Relaxed surfaces of AlY4Se2 (R-3m)

Miller indices refer to the conventional cell with roughly a = 4.0 Å, c = 39.6 Å. A slab's termination, or an adsorbate's site, needn't be the most stable one. Unless it was free, the lattice is the bulk crystal's, which may come from another functional.

A (0001) slab (2 Al, 4 Se and 8 Y atoms, net moment 1.2 μB), relaxed in r2SCAN:
14
Lattice="3.8923 0 0 -1.9461 3.3708 0 0 0 40.7657" pbc="T T F"
Y 0 2.247 7.607
Se 0 0 9.455
Y 1.946 1.124 11.289
Al 0 2.247 13.301
Y 0 0 15.333
Se 1.946 1.124 17.132
Y 0 2.247 18.96
Y 1.946 1.124 21.805
Se 0 2.247 23.634
Y 0 0 25.433
Al 1.946 1.124 27.465
Y 0 2.247 29.477
Se 0 0 31.31
Y 1.946 1.124 33.159
